Relaxed structures: P-6m2 NbN(10-11) on Fddd RuGa2(111)

4 cells of NbN(10-11) on 2 of RuGa2(111), with [1-210] along [01-1]; the film is strained by +2.4% and −2.8% in the plane and +0.2% along its normal. The learned potential PET-MAD placed the film on the substrate, for up to three pairs of terminations. DFT then relaxed up to 6 Å on each side of the interface, with the rest of the substrate held and the rest of the film rigid, and the same atoms of each slab alone.

The interface (48 Ga, 28 N, 28 Nb and 24 Ru atoms), relaxed in r2SCAN+rVV10:
128
Lattice="-3.5316 4.7906 0 -5.8903 -4.7906 0 0 0 48" pbc="T T F"
Ga -3.511 -1.679 6.607
Ga -2.332 3.112 6.607
Ga -5.567 0.529 7.201
Ga -0.856 0.529 7.201
Ru -5.872 -1.922 7.637
Ru -4.692 2.869 7.637
Ru -8.218 -0.054 8.676
Ru -3.507 -0.054 8.676
Ga -3.496 -2.642 8.921
Ga -2.317 2.149 8.921
Ga -5.875 -0.572 9.756
Ga -1.163 -0.572 9.756
Ga -5.837 -3.131 10.111
Ga -4.657 1.66 10.111
Ga -8.207 -1.174 11.029
Ga -3.496 -1.174 11.029
Ru -7.04 1.074 11.369
Ru -2.329 1.074 11.369
Ru -5.877 -1.757 12.258
Ru -4.698 3.034 12.258
Ga -5.896 -4.293 12.557
Ga -4.717 0.498 12.557
Ga -3.541 -2.332 13.48
Ga -2.361 2.459 13.48
Ga -7.038 -0.09 13.806
Ga -2.327 -0.09 13.806
Ga -5.862 -2.92 14.729
Ga -4.683 1.871 14.729
Ru -4.701 -0.665 15.028
Ru -3.522 4.125 15.028
Ru -7.057 1.295 15.951
Ru -2.346 1.295 15.951
Ga -7.075 -1.241 16.25
Ga -2.364 -1.241 16.25
Ga -5.899 -4.071 17.173
Ga -4.72 0.72 17.173
Ga -4.686 -1.829 17.499
Ga -3.506 2.962 17.499
Ga -7.041 0.132 18.422
Ga -2.33 0.132 18.422
Ru -7.06 -2.404 18.721
Ru -5.881 2.386 18.721
Ru -4.704 -0.444 19.644
Ru -3.525 4.347 19.644
Ga -4.723 -2.979 19.942
Ga -3.544 1.811 19.942
Ga -7.079 -1.019 20.866
Ga -2.368 -1.019 20.866
Ga -5.865 1.223 21.192
Ga -1.154 1.223 21.192
Ga -4.689 -1.607 22.115
Ga -3.51 3.184 22.115
Ru -8.239 0.648 22.413
Ru -3.528 0.648 22.413
Ru -7.083 -2.187 23.322
Ru -5.877 2.615 23.343
Ga -5.904 0.071 23.649
Ga -1.206 0.065 23.616
Ga -4.724 -2.771 24.516
Ga -3.608 2.029 24.592
Ga -8.257 -0.547 24.885
Ga -3.512 -0.524 24.92
Ga -1.226 1.515 25.698
Ga -5.919 1.542 25.797
Ru -5.899 -1.11 26.014
Ru -4.739 3.726 26.228
Ru -8.234 0.887 26.936
Ru -3.465 0.87 27.101
Ga -3.766 -1.639 27.429
Ga -2.536 3.216 27.523
Ga -5.851 0.323 27.964
Ga -1.016 0.758 28.035
Nb -4.143 1.779 29.649
Nb -6.118 -1.757 29.678
Nb -2.485 -0.674 29.69
Nb -7.882 0.609 29.695
N -2.445 3.158 30.047
N -0.726 0.715 30.058
N -4.532 -0.458 30.215
N -6.256 1.928 30.175
Nb -1.957 1.637 31.573
Nb -3.724 4.03 31.579
Nb -4.015 -1.963 31.655
Nb -5.77 0.44 31.655
N -6.172 -1.788 31.929
N -2.334 -0.583 31.943
N -4.085 1.815 31.944
N -7.939 0.603 31.954
Nb -5.671 -3.304 33.532
Nb -7.435 -0.905 33.534
Nb -3.592 0.302 33.542
Nb -5.357 2.699 33.542
N -1.919 1.677 33.842
N -3.684 4.073 33.845
N -3.981 -1.92 33.863
N -5.747 0.477 33.863
Nb -5.251 -1.042 35.445
Nb -1.423 0.156 35.445
Nb -7.017 1.354 35.445
Nb -3.189 2.551 35.445
N -5.63 -3.256 35.768
N -7.395 -0.86 35.768
N -3.567 0.338 35.768
N -5.333 2.733 35.768
Nb -6.903 -2.381 37.354
Nb -3.075 -1.184 37.354
Nb -8.669 0.014 37.354
Nb -4.841 1.212 37.354
N -5.216 -0.997 37.674
N -1.388 0.201 37.674
N -6.982 1.398 37.674
N -3.154 2.596 37.674
Nb -4.718 -2.514 39.283
Nb -6.484 -0.119 39.283
Nb -2.655 1.079 39.283
Nb -4.421 3.474 39.283
N -6.869 -2.341 39.585
N -3.04 -1.143 39.585
N -8.634 0.054 39.585
N -4.806 1.252 39.585
Nb -6.401 -3.906 41.167
Nb -8.167 -1.511 41.167
Nb -4.339 -0.313 41.167
Nb -6.105 2.082 41.167
N -4.618 -2.405 41.416
N -6.384 -0.01 41.416
N -2.556 1.188 41.416
N -4.322 3.583 41.416

The strained slab of P-6m2 NbN(10-11) alone (28 N and 28 Nb atoms), relaxed in r2SCAN+rVV10:
56
Lattice="-3.5316 4.7906 0 -5.8903 -4.7906 0 0 0 25.6" pbc="T T F"
Nb -6.233 -1.817 6.942
Nb -2.405 -0.619 6.942
Nb -7.999 0.579 6.942
Nb -4.171 1.776 6.941
N -4.585 -0.505 7.29
N -0.757 0.693 7.29
N -6.351 1.891 7.29
N -2.523 3.088 7.29
Nb -4.066 -1.988 8.817
Nb -5.832 0.407 8.817
Nb -2.004 1.605 8.817
Nb -3.769 4 8.817
N -6.221 -1.812 9.124
N -2.393 -0.614 9.124
N -7.987 0.583 9.124
N -4.159 1.781 9.124
Nb -5.709 -3.32 10.739
Nb -7.475 -0.925 10.739
Nb -3.647 0.273 10.739
Nb -5.413 2.668 10.739
N -4.031 -1.942 11.055
N -5.797 0.454 11.055
N -1.969 1.651 11.055
N -3.735 4.047 11.055
Nb -5.303 -1.064 12.646
Nb -1.475 0.133 12.646
Nb -7.069 1.331 12.646
Nb -3.241 2.529 12.646
N -5.681 -3.278 12.969
N -7.447 -0.883 12.969
N -3.619 0.315 12.969
N -5.385 2.71 12.969
Nb -6.954 -2.404 14.555
Nb -3.126 -1.206 14.555
Nb -8.72 -0.009 14.555
Nb -4.892 1.189 14.555
N -5.268 -1.019 14.875
N -1.44 0.178 14.875
N -7.034 1.376 14.875
N -3.206 2.574 14.875
Nb -4.769 -2.537 16.484
Nb -6.535 -0.141 16.484
Nb -2.707 1.056 16.484
Nb -4.473 3.452 16.484
N -6.92 -2.363 16.786
N -3.092 -1.166 16.786
N -8.686 0.032 16.786
N -4.858 1.23 16.786
Nb -6.453 -3.928 18.368
Nb -8.219 -1.533 18.368
Nb -4.391 -0.335 18.368
Nb -6.156 2.06 18.368
N -4.67 -2.427 18.616
N -6.436 -0.032 18.616
N -2.607 1.166 18.616
N -4.373 3.561 18.616
